Relaxed crystal structures

CsMo2O2(PO4)(P2O7) (P21), relaxed in r2SCAN+U:
{"group": "P2_1", "cell": {"a": 6.411, "b": 19.721, "c": 9.887, "beta": 106.8}, "sites": [["Cs", "2a", 0.2179, 0, 0.1301], ["Cs", "2a", 0.2302, 0.1722, 0.5034], ["Mo", "2a", 0.0606, 0.7918, 0.8918], ["Mo", "2a", 0.144, 0.502, 0.5733], ["Mo", "2a", 0.3575, 0.8308, 0.4461], ["Mo", "2a", 0.4398, 0.5482, 0.1304], ["P", "2a", 0.0108, 0.0813, 0.7768], ["P", "2a", 0.0975, 0.3464, 0.4556], ["P", "2a", 0.2411, 0.703, 0.2091], ["P", "2a", 0.2611, 0.6346, 0.8075], ["P", "2a", 0.4017, 0.9903, 0.5314], ["P", "2a", 0.484, 0.257, 0.2008], ["O", "2a", 0.0287, 0.6612, 0.2164], ["O", "2a", 0.044, 0.5618, 0.3763], ["O", "2a", 0.0516, 0.3101, 0.3141], ["O", "2a", 0.0585, 0.8181, 0.4666], ["O", "2a", 0.0661, 0.8716, 0.9464], ["O", "2a", 0.0774, 0.4234, 0.4355], ["O", "2a", 0.0908, 0.6839, 0.8249], ["O", "2a", 0.1241, 0.5462, 0.1393], ["O", "2a", 0.1632, 0.7535, 0.0916], ["O", "2a", 0.1745, 0.0113, 0.4377], ["O", "2a", 0.1848, 0.5971, 0.6665], ["O", "2a", 0.2079, 0.4579, 0.7233], ["O", "2a", 0.2454, 0.2636, 0.1165], ["O", "2a", 0.25, 0.0735, 0.8605], ["O", "2a", 0.2802, 0.8745, 0.2954], ["O", "2a", 0.3245, 0.7369, 0.3531], ["O", "2a", 0.3255, 0.3256, 0.5462], ["O", "2a", 0.3385, 0.5834, 0.9258], ["O", "2a", 0.3726, 0.7907, 0.8778], ["O", "2a", 0.4062, 0.6526, 0.1874], ["O", "2a", 0.4151, 0.9156, 0.5722], ["O", "2a", 0.4415, 0.4679, 0.0789], ["O", "2a", 0.4483, 0.5096, 0.5588], ["O", "2a", 0.4577, 0.0355, 0.6618], ["O", "2a", 0.4663, 0.7762, 0.6455], ["O", "2a", 0.4742, 0.6761, 0.8025]]}

CsMo3O9 (C2/m), relaxed in r2SCAN+U:
{"group": "C2/m", "cell": {"a": 16.445, "b": 7.681, "c": 6.432, "beta": 94.23}, "sites": [["Cs", "4i", 0.1987, 0.5, 0.3253], ["Mo", "4i", 0.1088, 0, 0.1475], ["Mo", "8j", 0.0532, 0.2606, 0.7703], ["O", "8j", 0.152, 0.2684, 0.7196], ["O", "8j", 0.0731, 0.2357, 0.0914], ["O", "4i", 0.0354, 0, 0.8087], ["O", "4i", 0.0323, 0.5, 0.7957], ["O", "4i", 0.1329, 0, 0.4095], ["O", "4i", 0.2004, 0, 0.04], ["O", "4h", 0, 0.2548, 0.5]]}

Pb2MoO5 (C2/m), relaxed in r2SCAN+U:
{"group": "C2/m", "cell": {"a": 14.256, "b": 5.818, "c": 7.357, "beta": 113.47}, "sites": [["Pb", "4i", 0.1359, 0, 0.1136], ["Pb", "4i", 0.5119, 0, 0.2543], ["Mo", "4i", 0.1688, 0, 0.6606], ["O", "4i", 0.0895, 0, 0.4012], ["O", "4i", 0.2991, 0, 0.696], ["O", "8j", 0.1451, 0.2422, 0.7801], ["O", "4g", 0, 0.253, 0]]}

Cs2Mo6O19 (Fm-3m), relaxed in r2SCAN+U:
{"group": "Fm-3m", "cell": {"a": 12.279}, "sites": [["Cs", "8c", 0.25, 0.25, 0.25], ["Mo", "24e", 0.1897, 0, 0], ["O", "4a", 0, 0, 0], ["O", "24e", 0.3258, 0, 0], ["O", "48h", 0, 0.1529, 0.1529]]}

Cs2Mo6O19 (Fm-3m), relaxed in r2SCAN:
{"group": "Fm-3m", "cell": {"a": 12.27}, "sites": [["Cs", "8c", 0.25, 0.25, 0.25], ["Mo", "24e", 0.1896, 0, 0], ["O", "4a", 0, 0, 0], ["O", "24e", 0.3258, 0, 0], ["O", "48h", 0, 0.1531, 0.1531]]}

Cs2Os2Mo6O27 (P-3), relaxed in r2SCAN+U:
{"group": "P-3", "cell": {"a": 8.206, "c": 13.473}, "sites": [["Cs", "2d", "2/3", "1/3", 0.1721], ["Os", "2d", "2/3", "1/3", 0.5001], ["Mo", "6g", 0.7384, 0.817, 0.0997], ["O", "1a", 0, 0, 0], ["O", "6g", 0.337, 0.8967, 0.1718], ["O", "6g", 0.3646, 0.1126, 0.0031], ["O", "6g", 0.2075, 0.1563, 0.1601], ["O", "6g", 0.688, 0.5378, 0.4569], ["O", "2d", "2/3", "1/3", 0.6256]]}

Cs2Os2Mo6O27 (P-3), relaxed in r2SCAN+U:
{"group": "P-3", "cell": {"a": 8.215, "c": 12.66}, "sites": [["Cs", "2d", "2/3", "1/3", 0.1869], ["Os", "2d", "1/3", "2/3", 0.431], ["Mo", "6g", 0.7378, 0.8204, 0.106], ["O", "1a", 0, 0, 0], ["O", "6g", 0.3294, 0.8869, 0.1833], ["O", "6g", 0.3624, 0.1057, 0.0033], ["O", "6g", 0.2081, 0.1532, 0.1702], ["O", "6g", 0.5118, 0.8759, 0.3883], ["O", "2d", "1/3", "2/3", 0.5655]]}

Rb2Os2Mo6O27 (P-3), relaxed in r2SCAN+U:
{"group": "P-3", "cell": {"a": 8.035, "c": 12.288}, "sites": [["Rb", "2d", "2/3", "1/3", 0.1771], ["Os", "2d", "1/3", "2/3", 0.4481], ["Mo", "6g", 0.7334, 0.8117, 0.1094], ["O", "1a", 0, 0, 0], ["O", "6g", 0.3469, 0.8986, 0.1887], ["O", "6g", 0.3729, 0.1184, 0.0036], ["O", "6g", 0.2114, 0.1608, 0.1753], ["O", "6g", 0.5264, 0.8726, 0.4036], ["O", "2d", "1/3", "2/3", 0.5866]]}

Rb2Os2Mo6O27 (P-1), relaxed in r2SCAN+U:
{"group": "P-1", "cell": {"a": 7.992, "b": 8.015, "c": 12.42, "alpha": 85.49, "beta": 75.1, "gamma": 60.85}, "sites": [["Rb", "2i", 0.2492, 0.357, 0.185], ["Os", "2i", 0.3114, 0.326, 0.5442], ["Mo", "2i", 0.1322, 0.1754, 0.8867], ["Mo", "2i", 0.2119, 0.9401, 0.1144], ["Mo", "2i", 0.239, 0.722, 0.8914], ["O", "1a", 0, 0, 0], ["O", "2i", 0.0334, 0.8149, 0.8218], ["O", "2i", 0.0742, 0.8138, 0.1826], ["O", "2i", 0.0853, 0.5165, 0.599], ["O", "2i", 0.1137, 0.6293, 0.0081], ["O", "2i", 0.1949, 0.3236, 0.8028], ["O", "2i", 0.2524, 0.1234, 0.0035], ["O", "2i", 0.294, 0.9303, 0.8219], ["O", "2i", 0.3124, 0.1183, 0.5842], ["O", "2i", 0.3545, 0.9311, 0.1962], ["O", "2i", 0.3566, 0.3275, 0.4029], ["O", "2i", 0.3716, 0.7513, 0.0002], ["O", "2i", 0.434, 0.5317, 0.8134], ["O", "2i", 0.4912, 0.3426, 0.5829]]}

Cs2MoO4 (Pnma), relaxed in r2SCAN+U:
{"group": "Pnma", "cell": {"a": 8.545, "b": 6.54, "c": 11.645}, "sites": [["Cs", "4c", 0.6698, 0.25, 0.4156], ["Cs", "4c", 0.9903, 0.25, 0.7065], ["Mo", "4c", 0.2248, 0.25, 0.4217], ["O", "4c", 0.0181, 0.25, 0.4193], ["O", "4c", 0.2935, 0.25, 0.5656], ["O", "8d", 0.2964, 0.0282, 0.352]]}

ZrMo2O8 (P-3m1), relaxed in r2SCAN+U:
{"group": "P-3m1", "cell": {"a": 5.876, "c": 6.189}, "sites": [["Zr", "1a", 0, 0, 0], ["Mo", "2d", "1/3", "2/3", 0.2887], ["O", "2d", "1/3", "2/3", 0.5635], ["O", "6i", 0.1678, 0.3356, 0.1919]]}

Rb2Os2Mo6O27 (R-3), relaxed in r2SCAN+U:
{"group": "R-3", "cell": {"a": 8.038, "c": 37.533}, "sites": [["Rb", "6c", 0, 0, 0.2745], ["Os", "6c", 0, 0, 0.1509], ["Mo", "18f", 0.7342, 0.8083, 0.0358], ["O", "3a", 0, 0, 0], ["O", "18f", 0.353, 0.9068, 0.0615], ["O", "18f", 0.3743, 0.1247, 0.0012], ["O", "18f", 0.2099, 0.1633, 0.0576], ["O", "18f", -0.0211, 0.188, 0.1361], ["O", "6c", 0, 0, 0.1963]]}

Rb2Os2Mo6O27 (P-1), relaxed in r2SCAN+U:
{"group": "P-1", "cell": {"a": 8.046, "b": 7.979, "c": 12.831, "alpha": 100.33, "beta": 69.35, "gamma": 119.47}, "sites": [["Rb", "2i", 0.5596, 0.3322, 0.1852], ["Os", "2i", 0.8544, 0.6792, 0.4577], ["Mo", "2i", 0.6735, 0.8128, 0.1123], ["Mo", "2i", 0.1273, 0.9242, 0.1118], ["Mo", "2i", 0.0133, 0.2692, 0.1114], ["O", "1a", 0, 0, 0], ["O", "2i", 0.2403, 0.9028, 0.1936], ["O", "2i", -0.0104, 0.4525, 0.1924], ["O", "2i", 0.4491, 0.6543, 0.193], ["O", "2i", 0.3694, 0.1197, 0.0037], ["O", "2i", 0.8759, 0.254, 0.0037], ["O", "2i", 0.748, 0.626, 0.0041], ["O", "2i", 0.1091, 0.1638, 0.1791], ["O", "2i", 0.7386, 0.0529, 0.1796], ["O", "2i", 0.8525, 0.7904, 0.1796], ["O", "2i", -0.0956, 0.8915, 0.4128], ["O", "2i", 0.6866, 0.494, 0.4002], ["O", "2i", 1.069, 0.662, 0.422], ["O", "2i", 0.7523, 0.6692, 0.5986]]}
